Relaxed crystal structures

CsH (Pm-3m), relaxed in r2SCAN+rVV10:
{"group": "Pm-3m", "cell": {"a": 3.763}, "sites": [["Cs", "1a", 0, 0, 0], ["H", "1b", 0.5, 0.5, 0.5]]}

FrH (Pm-3m), relaxed in r2SCAN+rVV10:
{"group": "Pm-3m", "cell": {"a": 3.884}, "sites": [["Fr", "1a", 0, 0, 0], ["H", "1b", 0.5, 0.5, 0.5]]}
